Relaxed structures from a DFT study of F at the asymmetric 104° grain boundary (2 -3 5)/(-1 0 -1) in MnP-type NiSi

They can include metastable forms and reference structures, such as a clean host or a free molecule. Learned potentials proposed many of the starting structures, and made any amorphous part.

A form of the boundary (F8Ni158Si158), relaxed in r2SCAN:
324
Lattice="8.2657 0 0.003 -1.4951 15.2944 -0.0175 -1.7113 7.3131 30.773" pbc="T T T"
Si 2.771 13.96 0.035
Si 3.794 9.479 0.297
Ni 6.936 11.546 0.325
Ni 2.859 11.592 0.363
Si -0.27 15.292 0.505
Ni 0.698 13.198 0.615
Ni 4.876 13.256 0.644
Si 0.908 8.211 0.797
Si 1.894 3.721 0.854
Ni 0.961 5.831 0.914
Ni 5.048 5.775 0.893
Si 0.799 10.831 0.879
Ni 7.119 7.426 1.265
Ni 3.026 7.479 1.286
Si 7.333 2.401 1.387
Si 7.159 5.041 1.407
Si 6.213 9.543 1.37
Ni 1.776 15.261 1.706
Ni 5.959 15.329 1.735
Si -1.335 13.234 1.833
Ni 5.278 1.636 1.906
Ni 1.196 1.714 1.942
Si 4.307 3.74 1.902
Si 3.896 14.571 2.345
Si 4.105 11.926 2.378
Si 5.102 7.43 2.472
Ni 0.013 9.505 2.584
Ni 4.196 9.546 2.595
Ni 2.042 11.157 2.908
Ni 6.217 11.202 2.924
Si 1.105 13.276 2.896
Si 2.187 6.172 2.966
Si 3.235 1.68 3.114
Ni 6.353 3.7 3.098
Ni 2.269 3.792 3.112
Si 2.156 8.808 3.136
Ni 0.128 5.381 3.394
Ni 4.304 5.412 3.439
Si -0.744 7.517 3.572
Si 0.218 3.004 3.676
Si -1.036 15.639 3.682
Si 0.013 11.19 4.129
Ni 3.151 13.231 4.095
Ni -0.943 13.301 4.08
Si 5.677 1.664 4.164
Ni 5.152 14.878 4.312
Ni 1.05 14.947 4.458
Si 6.359 5.378 4.585
Ni 5.513 7.525 4.735
Si 5.432 9.903 4.669
Si 5.271 12.533 4.694
Ni 1.326 7.478 4.761
Si 3.456 4.04 5.145
Si 3.428 6.714 5.202
Ni -0.726 9.164 5.187
Si 2.43 11.179 5.223
Ni 7.742 1.638 5.345
Ni 3.651 1.746 5.299
Ni 3.404 9.065 5.293
Ni 1.364 3.36 5.712
Ni 5.611 3.352 5.707
Si 0.395 5.424 5.676
Si 3.131 14.903 5.659
Si 0.451 13.429 6.04
Si 0.097 16.415 5.998
Ni 4.487 11.15 6.388
Ni 0.37 11.196 6.409
Si 1.401 9.135 6.499
Ni 6.61 12.808 6.592
Si 5.82 14.994 6.58
Ni 2.646 12.863 6.729
Ni 2.429 5.347 6.791
Ni 6.663 5.492 6.82
Si 6.82 7.832 6.885
Si 7.527 3.194 6.978
Ni 4.688 7.186 7.08
Si 6.553 10.411 7.064
Si 4.898 1.773 7.183
Ni 0.683 7.102 7.167
Si 4.57 4.837 7.255
F 0.08 16.263 7.588
Si 4.002 9.333 7.835
Ni 3.833 14.948 7.814
Si 4.762 12.71 8.026
Si 1.426 3.878 8.236
F 4.071 2.696 8.261
Si 2.931 6.821 8.407
F 0.801 14.276 8.419
Si 1.075 10.93 8.544
Ni 6.074 14.275 8.792
Ni 1.98 8.855 8.919
Ni 6.078 8.874 8.856
Ni 3.206 11.4 8.923
Ni -0.975 11.712 8.886
Si 2.262 13.724 8.91
Si 7.116 4.894 9.011
Si -0.139 7.928 9.082
Si 5.038 16.346 9.09
Ni -0.358 2.797 9.184
Ni 5.014 5.727 9.222
Ni 0.953 5.875 9.253
F 1.425 16.428 9.507
Ni 3.089 15.583 10.262
Ni 4.149 9.576 10.406
Ni 0.097 9.768 10.406
Ni 1.215 12.355 10.43
Ni 5.293 12.478 10.379
Ni 5.806 3.656 10.542
Ni 1.564 3.756 10.542
Si -0.793 13.517 10.461
Si 3.695 4.516 10.637
Ni 7.073 6.607 10.589
Ni 2.922 6.72 10.634
Si 6.242 10.469 10.58
Ni -1.477 15.818 10.588
Si 5.052 7.536 10.68
Si 0.445 16.875 10.717
Si 4.891 14.678 11.084
Si 2.091 8.797 11.238
Si 3.304 11.643 11.192
Si -2.046 17.963 11.412
Si 0.832 5.795 11.454
Si 2.25 14.013 11.748
Si 3.743 17.145 11.85
Si 6.672 4.977 12.115
Si -0.26 8.073 12.064
Si 0.995 10.956 12.133
Si 6.334 12.241 12.487
Si -0.47 15.314 12.543
Si 2.499 3.163 12.61
Si 5.077 9.23 12.611
Ni 1.647 16.227 12.633
Si 3.847 6.229 12.7
Ni 0.195 13.143 12.666
Ni 4.269 13.148 12.7
Ni 4.588 4.045 12.805
Ni -1.084 10.108 12.795
Ni 5.695 16.203 12.809
Ni 0.43 4.079 12.917
Ni 5.955 7.133 12.874
Ni 1.788 7.21 12.924
Ni 3.029 10.082 12.896
Ni -1.791 14.028 14.083
Ni 2.285 14.087 14.079
Ni -0.381 17.138 14.13
Ni 2.535 4.962 14.244
Ni 5.17 11.001 14.192
Ni 3.691 17.145 14.153
Ni 6.604 4.976 14.336
Ni -0.29 8.033 14.349
Ni 3.9 7.992 14.299
Ni 0.983 11 14.337
Si 3.093 11.929 14.341
Si 4.409 14.958 14.289
Si 5.81 18.054 14.347
Si 0.48 5.868 14.491
Si 1.841 8.876 14.57
Si 0.247 13.167 14.93
Si 1.621 16.236 14.924
Si 4.539 4.011 15.068
Si 5.917 7.109 15.144
Si -1.079 10.138 15.073
Si -0.846 15.465 15.637
Si 6.149 12.435 15.708
Si 0.531 18.562 15.714
Si 3.45 6.337 15.858
Si 4.823 9.406 15.852
Si 3.229 13.697 16.212
Si 4.591 16.705 16.291
Si -0.739 4.52 16.435
Si 1.978 10.644 16.44
Ni 4.088 11.574 16.445
Ni 5.36 14.541 16.432
Ni -1.534 17.597 16.446
Si 0.661 7.616 16.493
Ni 1.17 14.581 16.482
Ni 2.536 17.611 16.538
Ni 1.38 5.428 16.629
Ni -0.099 11.573 16.59
Ni 5.451 5.436 16.651
Ni 2.785 8.487 16.703
Ni 6.861 8.546 16.698
Ni 2.041 12.492 17.886
Ni -0.885 15.44 17.907
Ni 3.282 15.364 17.858
Ni 4.64 18.494 17.864
Ni -0.624 6.37 17.973
Ni 6.154 12.466 17.986
Ni 0.482 18.529 17.977
Ni 3.424 6.347 18.149
Ni 0.802 9.425 18.082
Ni 4.876 9.431 18.115
Si 1.223 16.344 18.082
Si 5.54 7.259 18.239
Si -0.007 13.344 18.171
Si 2.572 19.411 18.172
Si -1.263 10.333 18.295
Si 4.076 11.618 18.648
Si 5.331 14.501 18.718
Si -1.602 17.597 18.667
Si 1.327 5.428 18.931
Si 2.82 8.561 19.034
Si 4.238 16.778 19.328
Si 7.117 4.61 19.37
Si 2.98 13.776 19.544
Si 1.767 10.931 19.59
Si 0.18 7.895 19.697
Si 4.625 5.698 20.065
Si 0.019 15.038 20.102
Ni 2.149 15.854 20.148
Si 1.376 18.057 20.145
Ni 6.548 6.755 20.194
Si -1.172 12.104 20.201
Ni -2.003 15.967 20.193
Ni 3.506 18.817 20.24
Ni -0.735 18.918 20.239
Si 5.864 9.056 20.321
Ni -0.222 10.096 20.403
Ni 3.855 10.218 20.352
Ni 4.973 12.806 20.376
Ni 0.922 12.997 20.376
Ni 1.982 6.991 20.52
F 3.645 6.145 21.274
Ni 4.117 16.699 21.528
Ni 0.056 16.846 21.559
Ni 5.428 19.776 21.598
Si 0.032 6.227 21.692
Si 5.209 14.645 21.7
Si -2.046 17.679 21.771
Si 2.808 8.849 21.872
Ni 6.045 10.861 21.896
Ni 1.864 11.173 21.859
Ni -1.007 13.699 21.925
Ni 3.09 13.719 21.863
Ni -1.004 8.299 21.99
Si 3.995 11.644 22.238
F 4.27 8.298 22.363
Si 2.14 15.752 22.375
Si 3.645 18.695 22.546
F 0.999 19.878 22.521
Si 0.308 9.863 22.756
Si 1.068 13.241 22.947
Ni 1.238 7.625 22.967
F 4.991 6.311 23.194
Si 0.501 17.736 23.527
Ni 4.388 15.472 23.615
Si 0.172 20.8 23.599
Si -1.482 12.162 23.718
Ni 0.383 15.387 23.701
Si -2.456 19.38 23.804
Si -1.749 14.742 23.897
Ni -1.592 17.081 23.962
Ni 2.642 17.226 23.991
Ni 2.425 9.71 24.053
Si -0.75 7.579 24.201
Ni -1.539 9.765 24.19
Si 3.67 13.439 24.282
Ni 0.584 11.424 24.393
Ni 4.701 11.377 24.373
Si 4.62 9.145 24.742
Si 4.974 6.158 24.784
Si 1.94 7.67 25.123
Si 4.676 17.15 25.106
Ni -0.54 19.222 25.075
Ni 3.706 19.213 25.07
Ni -2.672 20.935 25.437
Ni 1.667 13.508 25.489
Ni 1.419 20.827 25.482
Si 2.641 11.394 25.558
Ni 5.796 13.409 25.594
Si 1.642 15.859 25.58
Si 1.615 18.533 25.636
Ni -0.442 15.049 26.047
Ni 3.744 15.096 26.021
Si -0.201 10.04 26.087
Si -0.361 12.671 26.112
Si -1.288 17.195 26.197
Ni 4.02 7.626 26.324
Ni -0.082 7.695 26.47
Si -0.606 20.909 26.617
Ni 1.92 9.343 26.687
Ni 6.014 9.273 26.702
Si 5.057 11.383 26.653
Si 6.107 6.934 27.1
Si 4.852 19.569 27.106
Si 5.815 15.056 27.209
Ni 0.766 17.161 27.343
Ni 4.943 17.193 27.388
Si 2.915 13.766 27.646
Ni 2.801 18.781 27.669
Ni -1.282 18.874 27.684
Si 1.835 20.893 27.667
Si 2.883 16.402 27.816
Si 3.965 9.297 27.885
Ni -1.146 11.372 27.858
Ni 3.028 11.416 27.873
Ni 0.874 13.027 28.187
Ni 5.057 13.068 28.197
Si -0.031 15.143 28.31
Si 1.175 8.002 28.437
Si 0.965 10.648 28.404
Ni 3.875 20.86 28.839
Si 6.406 9.339 28.949
Si 0.763 18.833 28.88
Ni -0.207 20.938 28.876
Ni -0.889 7.244 29.046
Ni 3.294 7.313 29.076
Si -1.142 13.031 29.411
Si -2.088 17.532 29.375
Si -2.263 20.172 29.395
Ni -2.049 15.147 29.516
Ni 2.044 15.094 29.496
Si 4.271 11.742 29.902
Ni 4.11 16.743 29.868
Ni 0.022 16.799 29.889
Si 3.177 18.853 29.928
Si 4.163 14.362 29.985
Ni 0.195 9.318 30.138
Ni 4.372 9.375 30.166
Si 5.34 7.281 30.276
Ni 2.212 10.982 30.419
Ni -1.865 11.027 30.457
Si 1.276 13.094 30.485
Si 2.299 8.614 30.747

A form of the boundary (F8Ni158Si158), relaxed in r2SCAN:
324
Lattice="8.2657 0 -0.0061 -1.4951 15.2944 -0.0093 -1.715 7.3419 30.7478" pbc="T T T"
Si 2.775 13.956 0.04
Si 3.797 9.481 0.296
Ni 6.941 11.552 0.332
Ni 2.863 11.592 0.364
Si -0.272 15.289 0.505
Ni 0.703 13.199 0.63
Ni 4.882 13.258 0.646
Si 1.888 3.718 0.85
Si 0.908 8.211 0.796
Ni 0.958 5.83 0.913
Ni 5.046 5.774 0.892
Si 0.803 10.832 0.879
Ni 7.119 7.426 1.265
Ni 3.027 7.479 1.284
Si 7.327 2.396 1.378
Si 7.156 5.037 1.403
Si 6.215 9.544 1.369
Ni 1.774 15.262 1.701
Ni 5.962 15.329 1.737
Ni 5.271 1.635 1.903
Ni 1.192 1.71 1.941
Si 4.299 3.738 1.899
Si -1.33 13.237 1.852
Si 3.896 14.574 2.344
Si 4.109 11.928 2.377
Si 5.101 7.432 2.47
Ni 0.014 9.507 2.585
Ni 4.197 9.548 2.591
Ni 2.042 11.164 2.9
Ni 6.222 11.203 2.922
Si 1.104 13.292 2.921
Si 2.182 6.174 2.962
Si 3.222 1.672 3.117
Ni 6.344 3.697 3.095
Ni 2.263 3.793 3.108
Si 2.157 8.813 3.131
Ni 0.122 5.381 3.389
Ni 4.298 5.414 3.432
Si -0.746 7.519 3.571
Si 0.211 3.003 3.661
Si -1.028 15.632 3.689
Si 0.016 11.196 4.123
Ni 3.157 13.231 4.089
Ni -0.936 13.304 4.1
Si 5.66 1.667 4.165
Ni 5.153 14.884 4.307
Si 6.349 5.377 4.578
Ni 1.035 14.918 4.55
Ni 5.512 7.527 4.732
Si 5.436 9.9 4.66
Si 5.273 12.536 4.69
Ni 1.324 7.486 4.753
Si 3.444 4.048 5.14
Si 3.424 6.717 5.196
Ni -0.717 9.169 5.188
Si 2.431 11.176 5.208
Ni 7.725 1.655 5.333
Ni 3.634 1.753 5.296
Ni 3.405 9.067 5.289
Si 3.144 14.917 5.642
Ni 1.348 3.381 5.692
Ni 5.587 3.354 5.72
Si 0.384 5.442 5.669
Si 0.073 16.444 6.001
Si 0.454 13.505 6.265
Ni 4.504 11.14 6.377
Ni 0.367 11.231 6.398
Si 1.396 9.155 6.488
Ni 6.594 12.799 6.591
Si 5.808 15.002 6.571
Ni 2.711 12.85 6.686
Ni 2.418 5.356 6.786
Ni 6.655 5.508 6.808
Si 6.812 7.84 6.882
Si 7.512 3.208 6.967
Ni 4.679 7.191 7.074
Si 6.561 10.413 7.056
Si 4.847 1.784 7.198
Si 4.564 4.846 7.249
Ni 0.681 7.12 7.156
F 0.037 16.342 7.601
Si 4.002 9.333 7.827
Ni 3.815 14.956 7.805
Si 4.769 12.715 8.015
F 0.731 14.205 8.016
Si 1.407 3.884 8.222
F 3.966 2.638 8.281
Si 2.915 6.839 8.395
Si 1.065 10.944 8.54
Si 2.239 13.695 8.819
Ni 6.054 14.302 8.783
Ni 1.971 8.876 8.907
Ni 6.077 8.887 8.855
Ni 3.211 11.392 8.895
Ni -0.984 11.724 8.879
Si 7.092 4.908 9.003
Si -0.142 7.935 9.069
Si 5.008 16.37 9.077
Ni -0.382 2.816 9.174
Ni 4.991 5.734 9.218
Ni 0.94 5.878 9.239
F 1.332 16.305 9.499
Ni 3.053 15.576 10.235
Ni 4.132 9.587 10.396
Ni 0.074 9.778 10.388
Ni 1.212 12.451 10.388
Ni 5.291 12.507 10.364
Si -0.79 13.57 10.437
Ni 5.779 3.658 10.528
Ni 1.548 3.753 10.527
Si 3.671 4.525 10.624
Ni 7.056 6.625 10.574
Ni 2.904 6.739 10.621
Si 6.223 10.49 10.571
Ni -1.514 15.842 10.58
Si 5.034 7.549 10.667
Si 0.421 16.877 10.714
Si 4.859 14.695 11.073
Si 2.069 8.819 11.228
Si 3.294 11.677 11.158
Si 0.815 5.803 11.437
Si -2.072 17.979 11.403
Si 2.246 14.04 11.773
Si 3.71 17.146 11.828
Si -0.279 8.088 12.048
Si 6.65 4.991 12.095
Si 0.98 11.003 12.086
Si 6.327 12.266 12.467
Si -0.5 15.334 12.535
Si 2.478 3.178 12.603
Si 5.065 9.254 12.595
Ni 1.62 16.243 12.631
Si 3.829 6.245 12.686
Ni 0.18 13.168 12.659
Ni 4.26 13.159 12.697
Ni 4.568 4.059 12.789
Ni -1.093 10.134 12.772
Ni 5.663 16.218 12.798
Ni 0.409 4.093 12.903
Ni 5.936 7.15 12.858
Ni 1.768 7.223 12.905
Ni 3.016 10.124 12.863
Ni -1.812 14.044 14.077
Ni 2.267 14.104 14.085
Ni -0.404 17.155 14.122
Ni 3.667 17.159 14.138
Ni 2.515 4.98 14.227
Ni 5.155 11.027 14.176
Ni 6.585 4.994 14.319
Ni 3.883 8.02 14.275
Ni -0.307 8.055 14.327
Ni 0.967 11.031 14.302
Si 3.08 11.949 14.339
Si 4.389 14.973 14.285
Si 5.785 18.07 14.333
Si 0.46 5.888 14.472
Si 1.823 8.906 14.532
Si 0.223 13.186 14.923
Si 1.598 16.254 14.921
Si -1.092 10.163 15.048
Si 4.522 4.03 15.051
Si 5.901 7.132 15.124
Si -0.868 15.484 15.628
Si 6.125 12.453 15.704
Si 0.511 18.585 15.701
Si 3.435 6.361 15.83
Si 4.81 9.429 15.829
Si 3.21 13.71 16.22
Si 4.573 16.728 16.279
Si -0.752 4.545 16.418
Si 1.953 10.667 16.413
Ni 4.066 11.584 16.449
Ni 5.34 14.561 16.425
Ni -1.552 17.622 16.433
Si 0.644 7.643 16.466
Ni 1.15 14.595 16.477
Ni 2.518 17.635 16.524
Ni 1.366 5.457 16.614
Ni 5.437 5.46 16.629
Ni -0.122 11.589 16.575
Ni 2.766 8.512 16.666
Ni 6.845 8.572 16.675
Ni 3.265 15.393 17.847
Ni 4.624 18.523 17.849
Ni 2.017 12.491 17.888
Ni -0.903 15.466 17.894
Ni -0.63 6.397 17.954
Ni 6.126 12.482 17.979
Ni 0.465 18.556 17.963
Ni 3.413 6.373 18.121
Ni 4.853 9.447 18.093
Ni 0.773 9.456 18.054
Si 1.204 16.371 18.065
Si 2.555 19.437 18.148
Si 5.533 7.281 18.217
Si -0.032 13.362 18.157
Si -1.294 10.349 18.285
Si 4.053 11.612 18.666
Si 5.312 14.527 18.704
Si -1.617 17.625 18.656
Si 1.323 5.47 18.923
Si 2.787 8.575 18.979
Si 7.105 4.637 19.349
Si 4.218 16.812 19.315
Si 2.963 13.796 19.524
Si 1.739 10.938 19.593
Si 0.174 7.921 19.679
Si 4.612 5.739 20.038
Si -0.002 15.066 20.084
Ni 2.129 15.877 20.131
Si 1.362 18.09 20.127
Ni 6.547 6.773 20.171
Si -1.19 12.125 20.18
Ni -2.024 15.991 20.178
Ni 3.484 18.862 20.225
Ni -0.746 18.957 20.224
Si 5.823 9.046 20.314
Ni -0.258 10.108 20.388
Ni 3.821 10.164 20.364
Ni 4.959 12.838 20.363
Ni 0.901 13.029 20.356
Ni 1.98 7.04 20.516
F 3.701 6.311 21.253
Ni 4.093 16.737 21.512
Ni 0.042 16.882 21.533
Ni 5.415 19.8 21.577
Si 0.025 6.245 21.675
Si 5.175 14.68 21.682
Si -2.059 17.707 21.749
Ni 3.062 13.739 21.845
Si 2.794 8.921 21.933
Ni 6.017 10.892 21.873
Ni 1.822 11.223 21.856
Ni -1.044 13.728 21.897
Ni -1.021 8.313 21.968
Si 3.968 11.671 22.211
Si 2.117 15.776 22.356
Si 3.626 18.731 22.529
F 1.067 19.977 22.47
F 4.302 8.411 22.736
Si 0.264 9.9 22.736
Ni 1.217 7.659 22.947
Si 1.031 13.283 22.925
F 4.996 6.273 23.151
Si 0.469 17.769 23.503
Ni 4.352 15.495 23.595
Si 0.186 20.832 23.553
Si -1.528 12.202 23.696
Ni 0.354 15.424 23.677
Si -2.479 19.407 23.784
Si -1.779 14.775 23.87
Ni -1.622 17.107 23.944
Ni 2.615 17.259 23.965
Ni 2.322 9.765 24.066
Si -0.775 7.614 24.18
Ni -1.561 9.816 24.16
Si 3.637 13.46 24.263
Ni 4.666 11.384 24.353
Ni 0.529 11.476 24.375
Si 4.579 9.11 24.487
Si 4.96 6.172 24.75
Ni -0.555 19.262 25.031
Si 1.888 7.699 25.11
Si 4.648 17.174 25.082
Ni 3.684 19.234 25.059
Ni -2.692 20.961 25.418
Si 2.602 11.44 25.544
Ni 1.628 13.549 25.462
Ni 1.399 20.862 25.456
Ni 5.75 13.447 25.563
Si 1.608 15.899 25.556
Si 1.589 18.568 25.611
Ni -0.479 15.089 26.019
Ni 3.709 15.13 25.998
Si -0.24 10.079 26.062
Si -0.403 12.716 26.091
Ni 3.998 7.698 26.201
Si -1.316 17.239 26.173
Ni -0.12 7.732 26.444
Si 5.017 11.42 26.628
Si -0.627 20.949 26.586
Ni 5.969 9.311 26.651
Ni 1.876 9.385 26.662
Si 6.061 6.983 27.063
Si 4.822 19.612 27.09
Si 5.779 15.096 27.18
Ni 0.735 17.202 27.319
Ni 4.911 17.234 27.363
Si 2.876 13.802 27.621
Ni 2.77 18.822 27.644
Si 1.811 20.944 27.634
Ni -1.311 18.918 27.656
Si 3.929 9.324 27.83
Ni -1.189 11.412 27.83
Si 2.851 16.441 27.789
Ni 2.991 11.451 27.852
Ni 0.836 13.068 28.16
Ni 5.019 13.109 28.167
Si -0.068 15.184 28.282
Si 1.137 8.042 28.408
Si 0.924 10.688 28.375
Ni 3.841 20.905 28.81
Ni -0.238 20.98 28.849
Si 6.363 9.378 28.9
Si 0.734 18.877 28.852
Ni -0.929 7.287 29.014
Ni 3.259 7.353 29.051
Si -2.123 17.579 29.349
Si -1.182 13.071 29.382
Si -2.295 20.22 29.373
Ni 2.006 15.136 29.467
Ni -2.086 15.19 29.486
Ni 4.075 16.785 29.839
Si 4.23 11.783 29.873
Ni -0.014 16.841 29.86
Si 3.145 18.897 29.902
Si 4.125 14.404 29.956
Ni 0.151 9.357 30.105
Ni 4.33 9.417 30.121
Si 5.305 7.326 30.247
Ni 2.17 11.023 30.387
Ni -1.908 11.064 30.42
Si 1.236 13.135 30.456
Si 2.258 8.659 30.712
